Relaxed structures from a DFT study of the etch step CF3I(g) → CF3 (on 1 O and 1 Ti) + I (on 1 Ti) (CF3I breaking its C-I bond) on bare rutile TiO2(110)

They can include metastable forms and reference structures, such as a clean host or a free molecule. Learned potentials proposed many of the starting structures, and made any amorphous part.

A slab (CF3H12IO78Ti36), relaxed in r2SCAN+rVV10 with the first 54 atoms held:
131
Lattice="10.9719 0 0 3.3121 10.4601 0 0 0 27.5" pbc="T T F"
H 0.693 0.504 6
H 3.074 2.247 6
H 5.455 3.991 6
H 7.835 5.734 6
H 10.216 7.477 6
H 12.597 9.221 6
H 6.201 1.511 6.433
O 2.484 1.582 6.391
O 4.865 3.325 6.391
H 8.581 3.255 6.433
H 10.962 4.998 6.433
O 7.245 5.068 6.391
H 2.371 6.741 6.433
O 9.626 6.812 6.391
H 4.751 8.485 6.433
O 12.007 8.555 6.391
H 7.132 10.228 6.433
O 3.415 10.299 6.391
O 6.676 0.872 7.001
O 9.057 2.615 7.001
O 11.438 4.358 7.001
O 2.846 6.102 7.001
O 5.227 7.845 7.001
O 7.608 9.588 7.001
Ti 0 0 8.27
Ti 5.486 0 8.27
O 9.032 0.152 8.27
O 4.321 1.591 8.27
Ti 2.381 1.743 8.27
Ti 7.867 1.743 8.27
O 11.413 1.895 8.27
O 6.701 3.335 8.27
Ti 4.761 3.487 8.27
Ti 10.247 3.487 8.27
O 2.821 3.639 8.27
O 9.082 5.078 8.27
Ti 1.656 5.23 8.27
Ti 7.142 5.23 8.27
O 5.202 5.382 8.27
O 11.463 6.821 8.27
Ti 4.037 6.973 8.27
Ti 9.523 6.973 8.27
O 7.583 7.125 8.27
O 2.871 8.565 8.27
Ti 6.417 8.717 8.27
Ti 11.903 8.717 8.27
O 9.963 8.869 8.27
O 5.252 10.308 8.27
O 6.676 0.872 9.538
O 9.057 2.615 9.538
O 11.438 4.358 9.538
O 2.846 6.102 9.538
O 5.227 7.845 9.538
O 7.608 9.588 9.538
O 2.395 1.728 10.306
O 4.782 3.477 10.304
O 7.162 5.218 10.306
O 9.545 6.964 10.306
O 11.929 8.71 10.313
O 3.327 10.446 10.314
Ti 1.194 0.864 11.478
Ti 3.578 2.614 11.456
O 2.431 4.178 11.547
Ti 5.969 4.353 11.468
O 4.814 5.923 11.549
Ti 8.351 6.103 11.463
O 7.196 7.667 11.547
Ti 10.733 7.852 11.468
O 9.574 9.411 11.55
Ti 13.113 9.586 11.494
O 8.643 0.695 11.557
O 4.738 1.031 11.561
O 11.023 2.438 11.555
O 7.119 2.776 11.563
O 9.5 4.519 11.563
O 11.882 6.262 11.566
O 3.289 8.003 11.574
O 5.669 9.747 11.565
Ti 6.685 0.867 11.684
Ti 9.07 2.606 11.686
Ti 11.445 4.358 11.688
Ti 2.859 6.094 11.686
Ti 5.241 7.836 11.683
Ti 7.616 9.587 11.682
O 2.4 1.741 12.837
O 4.774 3.481 12.843
O 7.156 5.225 12.844
O 9.534 6.965 12.842
O 0.018 -0.001 12.862
O 11.907 8.711 12.853
O 6.69 0.861 13.526
O 9.071 2.607 13.53
O 11.455 4.348 13.531
O 2.869 6.071 13.529
O 5.256 7.825 13.526
O 7.625 9.574 13.527
Ti 2.399 1.739 14.627
Ti 4.778 3.476 14.636
Ti 7.161 5.22 14.638
Ti 9.541 6.962 14.635
Ti 11.919 8.706 14.658
Ti 3.33 10.447 14.683
O 11.468 1.855 14.948
O 2.86 8.577 14.902
O 9.073 0.1 14.951
O 4.31 1.622 14.957
Ti 7.878 1.736 15.006
O 6.689 3.363 14.962
Ti 10.263 3.473 15.015
O 2.871 3.589 14.971
O 9.067 5.103 14.963
Ti 1.67 5.218 15.017
O 5.25 5.329 14.969
O 11.444 6.842 14.954
Ti 4.054 6.955 15.004
O 7.628 7.07 14.969
Ti 6.437 8.701 15.006
O 9.997 8.811 14.954
O 5.255 10.345 14.956
Ti 8.81 10.446 15.009
O 6.69 0.859 16.07
O 9.077 2.59 16.078
O 11.455 4.342 16.082
O 2.857 6.104 16.078
O 5.237 7.84 16.071
O 7.62 9.579 16.078
F 11.978 8.706 17.222
I 3.407 10.241 17.896
C 12.371 9.51 18.242
F 8.204 0.04 18.344
F 12.346 8.783 19.345

A slab (CF3H12IO78Ti36), relaxed in r2SCAN+rVV10 with the first 54 atoms held:
131
Lattice="10.9719 0 0 3.3121 10.4601 0 0 0 27.5" pbc="T T F"
H 0.693 0.504 6
H 3.074 2.247 6
H 5.455 3.991 6
H 7.835 5.734 6
H 10.216 7.477 6
H 12.597 9.221 6
H 6.201 1.511 6.433
O 2.484 1.582 6.391
O 4.865 3.325 6.391
H 8.581 3.255 6.433
H 10.962 4.998 6.433
O 7.245 5.068 6.391
H 2.371 6.741 6.433
O 9.626 6.812 6.391
H 4.751 8.485 6.433
O 12.007 8.555 6.391
H 7.132 10.228 6.433
O 3.415 10.299 6.391
O 6.676 0.872 7.001
O 9.057 2.615 7.001
O 11.438 4.358 7.001
O 2.846 6.102 7.001
O 5.227 7.845 7.001
O 7.608 9.588 7.001
Ti 0 0 8.27
Ti 5.486 0 8.27
O 9.032 0.152 8.27
O 4.321 1.591 8.27
Ti 2.381 1.743 8.27
Ti 7.867 1.743 8.27
O 11.413 1.895 8.27
O 6.701 3.335 8.27
Ti 4.761 3.487 8.27
Ti 10.247 3.487 8.27
O 2.821 3.639 8.27
O 9.082 5.078 8.27
Ti 1.656 5.23 8.27
Ti 7.142 5.23 8.27
O 5.202 5.382 8.27
O 11.463 6.821 8.27
Ti 4.037 6.973 8.27
Ti 9.523 6.973 8.27
O 7.583 7.125 8.27
O 2.871 8.565 8.27
Ti 6.417 8.717 8.27
Ti 11.903 8.717 8.27
O 9.963 8.869 8.27
O 5.252 10.308 8.27
O 6.676 0.872 9.538
O 9.057 2.615 9.538
O 11.438 4.358 9.538
O 2.846 6.102 9.538
O 5.227 7.845 9.538
O 7.608 9.588 9.538
O 2.397 1.724 10.308
O 4.785 3.473 10.305
O 7.164 5.215 10.308
O 9.544 6.958 10.305
O 11.931 8.707 10.308
O 3.334 10.447 10.314
Ti 1.199 0.862 11.487
Ti 3.58 2.609 11.458
O 2.433 4.179 11.542
Ti 5.966 4.354 11.469
O 4.814 5.919 11.543
Ti 8.35 6.098 11.468
O 7.197 7.665 11.543
Ti 10.733 7.848 11.457
O 9.576 9.409 11.543
Ti 13.118 9.59 11.487
O 8.642 0.693 11.551
O 4.739 1.029 11.567
O 11.024 2.437 11.551
O 7.12 2.772 11.568
O 9.502 4.517 11.567
O 11.883 6.261 11.566
O 3.291 8.003 11.575
O 5.671 9.746 11.576
Ti 6.688 0.866 11.685
Ti 9.071 2.605 11.687
Ti 11.449 4.353 11.685
Ti 2.858 6.093 11.682
Ti 5.242 7.834 11.684
Ti 7.622 9.581 11.683
O 2.396 1.753 12.84
O 4.775 3.482 12.845
O 7.156 5.224 12.846
O 9.536 6.968 12.844
O 11.903 8.714 12.84
O 0.007 0.003 12.862
O 6.697 0.849 13.531
O 9.08 2.595 13.529
O 11.463 4.34 13.531
O 2.874 6.067 13.527
O 5.267 7.801 13.524
O 7.642 9.558 13.527
Ti 2.402 1.728 14.633
Ti 4.779 3.47 14.638
Ti 7.166 5.209 14.641
Ti 9.545 6.96 14.638
Ti 11.924 8.702 14.634
Ti 3.338 10.438 14.69
O 2.856 8.562 14.883
O 5.27 10.33 14.883
O 9.078 0.086 14.97
O 4.316 1.617 14.953
Ti 7.885 1.724 15.012
O 11.472 1.839 14.97
O 6.693 3.357 14.959
Ti 10.269 3.47 15.012
O 2.877 3.586 14.973
O 9.073 5.1 14.958
Ti 1.675 5.211 15.015
O 5.257 5.327 14.98
O 11.45 6.842 14.956
Ti 4.057 6.943 14.998
O 7.629 7.064 14.98
Ti 6.449 8.695 14.999
O 10.006 8.808 14.971
Ti 8.822 10.442 15.015
O 6.697 0.855 16.08
O 9.078 2.597 16.072
O 11.457 4.342 16.079
O 2.865 6.099 16.075
O 5.211 7.878 16.077
O 7.615 9.578 16.075
I 3.716 9.922 17.846
F 8.963 0.962 18.51
F 10.717 2.228 18.495
C 10.242 1.042 18.838
F 10.36 0.895 20.155

A slab (CF3H12IO78Ti36), relaxed in r2SCAN+rVV10 with the first 54 atoms held:
131
Lattice="10.9719 0 0 3.3121 10.4601 0 0 0 27.5" pbc="T T F"
H 0.693 0.504 6
H 3.074 2.247 6
H 5.455 3.991 6
H 7.835 5.734 6
H 10.216 7.477 6
H 12.597 9.221 6
H 6.201 1.511 6.433
O 2.484 1.582 6.391
O 4.865 3.325 6.391
H 8.581 3.255 6.433
H 10.962 4.998 6.433
O 7.245 5.068 6.391
H 2.371 6.741 6.433
O 9.626 6.812 6.391
H 4.751 8.485 6.433
O 12.007 8.555 6.391
H 7.132 10.228 6.433
O 3.415 10.299 6.391
O 6.676 0.872 7.001
O 9.057 2.615 7.001
O 11.438 4.358 7.001
O 2.846 6.102 7.001
O 5.227 7.845 7.001
O 7.608 9.588 7.001
Ti 0 0 8.27
Ti 5.486 0 8.27
O 9.032 0.152 8.27
O 4.321 1.591 8.27
Ti 2.381 1.743 8.27
Ti 7.867 1.743 8.27
O 11.413 1.895 8.27
O 6.701 3.335 8.27
Ti 4.761 3.487 8.27
Ti 10.247 3.487 8.27
O 2.821 3.639 8.27
O 9.082 5.078 8.27
Ti 1.656 5.23 8.27
Ti 7.142 5.23 8.27
O 5.202 5.382 8.27
O 11.463 6.821 8.27
Ti 4.037 6.973 8.27
Ti 9.523 6.973 8.27
O 7.583 7.125 8.27
O 2.871 8.565 8.27
Ti 6.417 8.717 8.27
Ti 11.903 8.717 8.27
O 9.963 8.869 8.27
O 5.252 10.308 8.27
O 6.676 0.872 9.538
O 9.057 2.615 9.538
O 11.438 4.358 9.538
O 2.846 6.102 9.538
O 5.227 7.845 9.538
O 7.608 9.588 9.538
O 2.399 1.722 10.308
O 4.786 3.471 10.304
O 7.166 5.213 10.307
O 9.545 6.956 10.305
O 11.933 8.704 10.308
O 3.335 10.444 10.313
Ti 1.225 0.825 11.486
Ti 3.607 2.571 11.457
O 2.434 4.178 11.543
Ti 5.992 4.317 11.468
O 4.815 5.918 11.543
Ti 8.376 6.063 11.467
O 7.199 7.663 11.542
Ti 10.761 7.809 11.458
O 9.577 9.408 11.542
Ti 13.144 9.554 11.486
O 8.644 0.692 11.55
O 4.741 1.027 11.566
O 11.026 2.436 11.55
O 7.121 2.77 11.566
O 9.504 4.515 11.566
O 11.884 6.258 11.566
O 3.293 8 11.574
O 5.673 9.743 11.574
Ti 6.71 0.836 11.684
Ti 9.091 2.579 11.686
Ti 11.472 4.322 11.684
Ti 2.881 6.064 11.682
Ti 5.263 7.806 11.683
Ti 7.644 9.551 11.68
O 2.397 1.751 12.839
O 4.776 3.481 12.844
O 7.158 5.223 12.846
O 9.537 6.967 12.844
O 11.905 8.713 12.839
O 0.009 0.001 12.86
O 6.701 0.845 13.53
O 9.083 2.59 13.529
O 11.466 4.334 13.531
O 2.878 6.062 13.527
O 5.271 7.795 13.523
O 7.646 9.552 13.526
Ti 2.403 1.727 14.632
Ti 4.781 3.469 14.637
Ti 7.168 5.207 14.64
Ti 9.547 6.958 14.637
Ti 11.925 8.7 14.633
Ti 3.339 10.436 14.688
O 2.859 8.561 14.883
O 5.272 10.328 14.88
O 9.081 0.084 14.97
O 4.318 1.614 14.95
Ti 7.889 1.724 15.011
O 11.475 1.837 14.971
O 6.696 3.355 14.956
Ti 10.274 3.469 15.013
O 2.88 3.584 14.974
O 9.076 5.098 14.956
Ti 1.679 5.21 15.015
O 5.26 5.325 14.981
O 11.454 6.84 14.953
Ti 4.062 6.943 14.999
O 7.632 7.062 14.98
Ti 6.453 8.695 14.997
O 10.009 8.805 14.972
Ti 8.824 10.443 15.013
O 6.698 0.854 16.077
O 9.081 2.594 16.072
O 11.46 4.34 16.08
O 2.867 6.098 16.075
O 5.214 7.877 16.076
O 7.617 9.578 16.073
I 3.734 9.91 17.849
F 8.987 0.943 18.548
F 10.739 2.212 18.532
C 10.269 1.02 18.865
F 10.398 0.858 20.18
